Relaxed surfaces of WPb2MgO6 (Pa-3)

Miller indices refer to the conventional cell with roughly a = 8.0 Å. A slab's termination, or an adsorbate's site, needn't be the most stable one. Unless it was free, the lattice is the bulk crystal's, which may come from another functional.

A (100) slab (8 Mg, 48 O, 16 Pb and 8 W atoms), relaxed in r2SCAN with the first 32 atoms held:
80
Lattice="7.9979 0 0 0 7.9979 0 0 0 30.5797" pbc="T T F"
O 1.921 0.034 13.228
O 2.077 4.033 13.228
W 0 0 13.29
Mg 3.999 0 13.29
O 7.936 1.921 13.325
O 3.937 2.077 13.256
Mg 0 3.999 13.29
W 3.999 3.999 13.29
O 4.061 5.92 13.325
O 0.062 6.076 13.256
O 5.92 3.965 13.352
O 6.076 7.963 13.352
Pb 6.133 2.134 15.156
O 3.965 3.937 15.212
Pb 5.864 6.133 15.156
O 0.034 7.936 15.212
Pb 2.134 2.134 15.424
O 7.963 3.937 15.368
Pb 1.865 6.133 15.424
O 4.033 7.936 15.368
O 1.921 3.965 17.227
O 2.077 7.963 17.227
Mg 0 0 17.289
W 3.999 0 17.289
O 3.937 1.921 17.255
O 7.936 2.077 17.324
W 0 3.999 17.289
Mg 3.999 3.999 17.289
O 0.062 5.92 17.255
O 4.061 6.076 17.324
O 5.92 0.034 17.351
O 6.076 4.033 17.351
O 4.018 0.119 7.282
O 7.978 4.117 7.282
Pb 2.101 2.017 7.654
Pb 1.898 6.016 7.654
W 4.196 0 9.025
O 1.975 0.102 8.994
W 7.801 3.998 9.025
O 2.024 4.101 8.994
O 3.845 1.995 9.171
O 0.096 2.16 9.194
O 0.154 5.994 9.171
O 3.903 6.159 9.194
O 5.993 0.097 9.255
O 6.004 4.096 9.255
Mg 7.997 0.035 9.415
Mg 4 4.034 9.415
O 4.02 0.238 11.127
O 7.977 4.237 11.127
Pb 2.217 1.726 11.303
Pb 5.895 1.771 11.29
Pb 1.782 5.725 11.303
Pb 6.102 5.77 11.29
O 7.919 0.025 11.375
O 4.078 4.024 11.375
O 3.92 0.025 19.205
O 0.079 4.024 19.205
Pb 6.216 1.726 19.277
Pb 1.896 1.771 19.289
Pb 5.781 5.725 19.277
Pb 2.103 5.77 19.289
O 0.021 0.238 19.453
O 3.978 4.237 19.453
Mg 3.998 0.035 21.165
Mg 0.001 4.034 21.165
O 1.994 0.097 21.325
O 2.005 4.096 21.325
O 7.844 1.995 21.409
O 4.095 2.16 21.386
O 4.153 5.994 21.409
O 7.902 6.159 21.386
W 0.197 0 21.554
O 5.974 0.102 21.586
W 3.802 3.998 21.554
O 6.023 4.101 21.586
Pb 6.1 2.017 22.926
Pb 5.897 6.016 22.926
O 0.019 0.119 23.298
O 3.98 4.117 23.298

A (100) slab (8 Mg, 48 O, 16 Pb and 8 W atoms), relaxed in r2SCAN with the first 36 atoms held:
80
Lattice="7.9979 0 0 0 7.9979 0 0 0 30.8917" pbc="T T F"
Pb 2.134 2.134 11.581
Pb 1.865 6.133 11.581
Mg 0 0 13.446
W 3.999 0 13.446
O 3.937 1.921 13.412
W 0 3.999 13.446
O 1.921 3.965 13.384
Mg 3.999 3.999 13.446
O 0.062 5.92 13.412
O 2.077 7.963 13.384
O 5.92 0.034 13.508
O 7.936 2.077 13.481
O 6.076 4.033 13.508
O 4.061 6.076 13.481
Pb 6.133 1.865 15.312
Pb 5.864 5.864 15.312
O 3.965 0.062 15.368
O 0.034 4.061 15.368
O 7.963 0.062 15.524
O 4.033 4.061 15.524
Pb 2.134 1.865 15.58
Pb 1.865 5.864 15.58
W 0 0 17.445
O 1.921 0.034 17.383
Mg 3.999 0 17.445
O 3.937 2.077 17.411
Mg 0 3.999 17.445
O 2.077 4.033 17.383
W 3.999 3.999 17.445
O 0.062 6.076 17.411
O 7.936 1.921 17.48
O 5.92 3.965 17.507
O 4.061 5.92 17.48
O 6.076 7.963 17.507
Pb 6.133 2.134 19.31
Pb 5.864 6.133 19.31
O 4.033 3.939 7.466
O 7.964 7.938 7.466
Pb 1.953 1.965 7.83
Pb 2.046 5.964 7.83
O 1.954 3.968 9.116
O 2.045 7.967 9.116
W 4.169 3.942 9.215
W 7.827 7.941 9.215
O 0.108 1.891 9.333
O 3.891 5.89 9.333
O 3.831 2.071 9.436
O 0.168 6.07 9.436
O 5.975 3.987 9.461
O 6.022 7.986 9.461
Mg 7.994 3.98 9.582
Mg 4.003 7.979 9.582
O 0.059 0.101 11.314
O 3.94 4.1 11.314
Pb 6.315 1.737 11.404
Pb 5.681 5.736 11.404
O 7.966 3.925 11.543
O 4.031 7.924 11.543
O 3.967 3.925 19.349
O 0.032 7.924 19.349
Pb 2.316 1.737 19.488
Pb 1.683 5.736 19.488
O 4.058 0.101 19.578
O 7.939 4.1 19.578
Mg 3.995 3.98 21.31
Mg 0.004 7.979 21.31
O 1.976 3.987 21.431
O 2.023 7.986 21.431
O 7.83 2.071 21.456
O 4.167 6.07 21.456
O 4.107 1.891 21.559
O 7.889 5.89 21.559
W 0.171 3.942 21.676
W 3.828 7.941 21.676
O 5.953 3.968 21.776
O 6.044 7.967 21.776
Pb 5.952 1.965 23.062
Pb 6.045 5.964 23.062
O 0.034 3.939 23.426
O 3.965 7.938 23.426

A (110) slab (8 Mg, 48 O, 16 Pb and 8 W atoms), relaxed in r2SCAN with the first 32 atoms held:
80
Lattice="7.9979 0 0 0 11.3107 0 0 0 26.0279" pbc="T T F"
Pb 6.133 2.828 11.41
O 1.921 5.675 11.532
W 0 0 11.6
Mg 3.999 0 11.6
O 1.921 0.068 11.581
Pb 2.134 2.638 11.6
W 0 5.655 11.6
Mg 3.999 5.655 11.6
Pb 5.864 8.673 11.6
O 6.076 11.243 11.62
O 6.076 5.636 11.668
Pb 1.865 8.483 11.79
O 0.062 7.038 12.934
O 0.034 9.908 12.915
O 7.936 1.334 12.983
O 3.937 1.493 13.045
O 0.034 4.34 13.003
O 4.033 9.798 13.025
O 4.033 4.23 13.113
O 4.061 7.1 13.093
Pb 5.864 5.655 14.238
Pb 6.133 0.19 14.428
Mg 0 2.828 14.428
W 3.999 2.828 14.428
O 5.92 2.76 14.447
O 2.077 2.896 14.408
Pb 1.865 5.465 14.428
Mg 0 8.483 14.428
O 2.077 8.502 14.36
W 3.999 8.483 14.428
O 5.92 8.464 14.496
Pb 2.134 0 14.618
O 4.154 4.024 7.328
O 3.981 9.747 7.405
O 3.977 1.209 7.614
O 3.974 6.828 7.621
Pb 5.715 5.304 8.483
Pb 5.684 10.964 8.477
W 3.959 2.711 8.562
W 3.985 8.304 8.6
Pb 2.24 10.922 8.644
O 2.049 2.928 8.714
O 2.025 8.522 8.705
O 5.94 8.527 8.718
O 5.978 2.871 8.818
Pb 2.125 5.455 8.95
Mg 0.026 2.785 9.016
Mg 7.971 8.439 9.067
O 4.025 4.612 9.857
O 4.031 10.253 9.885
O 7.997 4.293 10.237
O 7.993 6.969 10.248
O 0.026 9.995 10.205
O 7.965 1.4 10.31
O 4.011 1.867 10.309
O 3.984 7.504 10.303
O 0.012 0.961 15.719
O 3.966 1.427 15.718
O 7.983 6.634 15.725
O 4.025 4.143 15.823
O 3.994 7.169 15.78
O 3.998 9.845 15.791
O 0.032 3.886 16.143
O 0.026 9.527 16.171
Mg 4.025 0.043 17.012
Mg 3.972 5.7 16.961
Pb 6.124 8.683 17.078
O 1.979 11.267 17.21
O 1.941 5.611 17.31
O 6.024 5.617 17.323
O 6.048 11.21 17.314
Pb 6.239 3.216 17.384
W 7.983 5.835 17.428
W 7.958 0.117 17.466
Pb 1.716 8.834 17.545
Pb 1.685 3.174 17.551
O 7.976 1.619 18.414
O 7.973 7.31 18.407
O 7.98 4.391 18.623
O 0.155 10.114 18.7
